Relaxed point defects in SrTm2O4 (Cmcm)

Each is one defect in a periodic cell, named by the atoms that it adds and removes. Nearby atoms may have rearranged, and its site needn't be the most stable one. Unless it was free, the lattice is the bulk crystal's, which may come from another functional.

One interstitial H atom (HO40Sr10Tm20, charge +1), loosely relaxed in r2SCAN:
71
Lattice="-8.2641 -5.4695 0 8.2641 -5.4695 0 0 0 10.9805" pbc="T T T"
O -6.625 -5.471 0.025
O -3.299 -5.478 0.007
O 3.322 -5.476 0.031
Tm 0.024 -9.437 0.638
Tm -4.948 -4.009 0.793
Tm -1.64 -4.046 0.762
Tm 1.659 -4.01 0.794
Tm 4.967 -4.006 0.769
O -1.63 -8.068 1.163
O 1.651 -8.064 1.173
O -3.298 -2.6 1.179
O 0.004 -2.585 1.184
O 3.309 -2.586 1.195
O -0.26 -10.281 2.745
H -1.221 -10.026 2.745
Sr -3.308 -6.699 2.746
Sr 0.007 -6.724 2.745
Sr 3.329 -6.671 2.745
O -5.014 -4.925 2.745
O -1.649 -4.896 2.745
O 1.676 -4.919 2.745
O 5.15 -4.91 2.745
Sr -1.689 -1.452 2.745
Sr 1.635 -1.24 2.746
O -1.629 -8.069 4.327
O 1.651 -8.064 4.317
O -3.298 -2.6 4.311
O 0.004 -2.585 4.307
O 3.309 -2.587 4.295
Tm -4.948 -4.009 4.697
Tm -1.641 -4.047 4.728
Tm 1.66 -4.01 4.697
Tm 4.967 -4.006 4.722
Tm 0.025 -9.437 4.852
O -6.624 -5.471 5.466
O -3.299 -5.478 5.484
O 0.007 -5.47 5.498
O 3.322 -5.477 5.459
O 6.626 -5.446 5.553
Tm -4.959 -6.928 6.279
Tm -1.658 -6.916 6.299
Tm 1.679 -6.901 6.286
Tm 4.973 -6.933 6.286
Tm 0 -1.473 6.293
O 3.31 -8.353 6.666
O -3.304 -8.348 6.669
O 0.013 -8.335 6.703
O -1.648 -2.891 6.675
O 1.662 -2.888 6.667
Sr -1.658 -9.731 8.235
Sr 1.678 -9.695 8.235
O -4.956 -6.032 8.235
O -1.653 -6.013 8.235
O 1.676 -6.013 8.235
O 4.945 -6.035 8.235
Sr -3.305 -4.231 8.236
Sr 0.009 -4.241 8.236
Sr 3.314 -4.213 8.235
O 0.025 -0.552 8.236
O 3.309 -8.354 9.805
O -3.303 -8.348 9.802
O 0.014 -8.336 9.768
O -1.648 -2.891 9.795
O 1.662 -2.888 9.805
Tm -4.959 -6.928 10.192
Tm -1.657 -6.916 10.171
Tm 1.679 -6.9 10.184
Tm 4.973 -6.933 10.184
Tm 0 -1.474 10.178
O 6.626 -5.446 10.917
O 0.007 -5.47 10.973

One interstitial H atom (HO40Sr10Tm20, charge -1), relaxed in r2SCAN:
71
Lattice="-8.2641 -5.4695 0 8.2641 -5.4695 0 0 0 10.9805" pbc="T T T"
Tm -4.959 -4.002 0.659
Tm 0.007 -9.496 0.771
Tm -1.66 -4.026 0.771
Tm 1.655 -4.034 0.787
Tm 4.955 -4.033 0.788
O 1.639 -8.054 1.11
O -3.292 -2.584 1.11
O -1.656 -8.083 1.173
O 0.002 -2.614 1.173
O 3.305 -2.591 1.164
O -4.959 -4.718 2.602
O 0.01 -10.403 2.731
Sr 3.305 -6.802 2.714
Sr -0.021 -6.743 2.733
O 1.646 -4.983 2.708
O 4.964 -4.983 2.708
O -1.665 -4.933 2.73
Sr -1.633 -1.273 2.732
Sr -3.364 -6.672 2.758
Sr 1.71 -1.202 2.756
O -1.683 -8.054 4.291
O 1.634 -8.084 4.285
O 3.305 -2.808 4.271
O -3.287 -2.614 4.285
O 0.03 -2.584 4.291
H -4.959 -6.057 4.385
Tm -0.013 -9.49 4.707
Tm -4.958 -4.085 4.661
Tm 1.642 -4.074 4.669
Tm 4.969 -4.073 4.669
Tm -1.64 -4.02 4.706
O 0.016 -5.509 5.468
O 3.305 -5.533 5.481
O 6.593 -5.509 5.469
O -6.794 -5.382 5.657
O -3.124 -5.382 5.655
Tm -4.959 -6.953 6.162
Tm 1.66 -6.962 6.254
Tm 4.951 -6.963 6.255
Tm -1.653 -6.932 6.284
Tm -0.001 -1.462 6.285
O -3.306 -8.373 6.634
O 3.305 -8.387 6.641
O 1.652 -2.903 6.633
O -0.005 -8.361 6.666
O -1.649 -2.892 6.666
Sr 1.643 -9.758 8.151
Sr -1.653 -9.703 8.217
O -4.958 -6.073 8.181
O 1.653 -6.014 8.194
O 4.958 -6.013 8.195
Sr -3.296 -4.288 8.151
Sr 0 -4.234 8.217
Sr 3.306 -4.22 8.175
O -1.617 -6.055 8.253
O -0.036 -0.585 8.253
O 3.306 -8.326 9.706
O -3.303 -8.374 9.784
O -0.005 -8.372 9.776
O -1.648 -2.902 9.776
O 1.65 -2.905 9.784
Tm -4.958 -6.956 10.138
Tm 1.646 -6.931 10.133
Tm 4.965 -6.931 10.134
Tm -1.652 -6.947 10.187
Tm -0.001 -1.477 10.187
O -6.609 -5.487 10.934
O -3.308 -5.487 10.933
O 3.305 -5.477 10.942
O -0.004 -5.479 10.957
O 6.615 -5.479 10.958

One interstitial H atom (HO80Sr20Tm40, atomic moments summing to 0.8 μB), relaxed in r2SCAN:
141
Lattice="-11.5697 -5.4695 0 -6.6113 0 10.9805 -9.9169 10.939 0" pbc="T T T"
O -14.875 0.003 0
O -11.57 0.005 0.001
O -8.265 0.006 0
O -4.959 0.004 0
O -1.653 0.002 0.001
O -19.834 5.471 -0.001
O -16.528 5.471 0.005
O -13.224 5.472 0.006
O -9.918 5.47 0.002
O -6.61 5.47 0.004
Tm -11.571 -4.007 0.793
Tm -16.528 1.454 0.789
Tm -13.221 1.461 0.795
Tm -9.916 1.461 0.796
Tm -6.611 1.46 0.796
Tm -3.307 1.46 0.792
Tm -18.181 6.944 0.763
Tm -14.875 6.933 0.795
Tm -11.571 6.931 0.791
Tm -8.266 6.925 0.785
O -13.223 -2.584 1.179
O -9.918 -2.58 1.171
O -6.612 -2.579 1.172
O -18.182 2.883 1.174
O -14.876 2.882 1.179
O -11.569 2.887 1.182
O -8.264 2.885 1.184
O -4.958 2.886 1.18
O -13.223 8.357 1.181
O -9.917 8.355 1.175
Sr -14.874 -1.238 2.744
Sr -11.57 -1.238 2.749
Sr -8.266 -1.244 2.747
Sr -4.961 -1.237 2.749
O -16.525 0.554 2.743
O -13.222 0.557 2.747
O -9.918 0.554 2.747
O -6.615 0.553 2.747
O -3.309 0.559 2.746
Sr -19.852 4.227 2.695
Sr -16.512 4.227 2.697
Sr -9.919 4.233 2.747
Sr -6.612 4.235 2.748
O -21.483 6.028 2.75
O -11.57 6.031 2.747
O -8.27 6.025 2.741
O -18.183 6.071 2.717
Sr -11.574 9.708 2.748
Sr -13.22 4.238 2.75
O -14.881 6.027 2.751
O -16.532 -2.579 4.312
O -13.231 -2.575 4.313
O -9.915 -2.582 4.318
O -18.182 2.828 4.296
O -21.482 2.897 4.31
O -14.879 2.896 4.31
O -11.57 2.889 4.312
O -8.266 2.889 4.313
H -18.182 4.824 4.286
O -16.532 8.356 4.318
O -13.217 8.365 4.314
Tm -14.879 -4.003 4.699
Tm -11.576 -4 4.708
Tm -19.846 1.452 4.698
Tm -16.517 1.453 4.699
Tm -13.222 1.468 4.697
Tm -9.917 1.463 4.698
Tm -6.613 1.463 4.697
Tm -18.181 6.937 4.72
Tm -14.871 6.938 4.709
Tm -11.568 6.939 4.699
O -18.182 0 5.491
O -14.876 0.007 5.491
O -11.572 0.009 5.49
O -8.265 0.007 5.492
O -4.96 0.009 5.491
O -23.148 5.48 5.495
O -13.212 5.478 5.495
O -9.918 5.474 5.493
O -19.907 5.532 5.599
O -16.455 5.531 5.598
Tm -16.531 -1.454 6.283
Tm -13.227 -1.447 6.283
Tm -9.919 -1.448 6.288
Tm -21.492 4.021 6.293
Tm -18.181 4.016 6.291
Tm -14.868 4.021 6.292
Tm -11.567 4.016 6.284
Tm -8.264 4.014 6.285
Tm -16.527 9.49 6.287
Tm -13.221 9.491 6.285
O -14.878 -2.876 6.67
O -11.577 -2.863 6.674
O -19.83 2.595 6.666
O -16.531 2.596 6.666
O -13.215 2.588 6.67
O -9.915 2.59 6.67
O -6.612 2.59 6.67
O -18.181 8.069 6.674
O -14.869 8.074 6.675
O -11.575 8.058 6.672
Sr -16.53 -4.222 8.232
O -19.833 -0.548 8.236
O -16.528 -0.544 8.233
O -13.224 -0.541 8.235
O -9.917 -0.545 8.239
O -6.611 -0.544 8.237
Sr -21.487 1.245 8.235
Sr -18.182 1.246 8.233
Sr -14.875 1.249 8.234
Sr -11.569 1.247 8.236
Sr -8.265 1.246 8.236
O -24.792 4.928 8.238
O -21.5 4.918 8.248
O -18.181 4.915 8.238
O -14.861 4.914 8.249
O -11.566 4.92 8.237
Sr -23.139 6.72 8.233
Sr -19.839 6.707 8.229
Sr -16.522 6.704 8.228
Sr -13.22 6.713 8.236
O -18.181 -2.878 9.802
O -14.877 -2.872 9.793
O -23.139 2.588 9.802
O -19.834 2.59 9.803
O -16.529 2.589 9.804
O -13.222 2.587 9.805
O -9.916 2.59 9.803
O -21.489 8.061 9.803
O -18.182 8.059 9.8
O -14.874 8.059 9.799
Tm -19.834 -1.453 10.189
Tm -9.918 -1.456 10.188
Tm -16.532 -1.446 10.185
Tm -13.221 -1.447 10.185
Tm -24.791 4.013 10.184
Tm -21.486 4.015 10.192
Tm -18.181 4.016 10.192
Tm -14.875 4.011 10.195
Tm -11.57 4.013 10.188
Tm -16.53 9.482 10.183
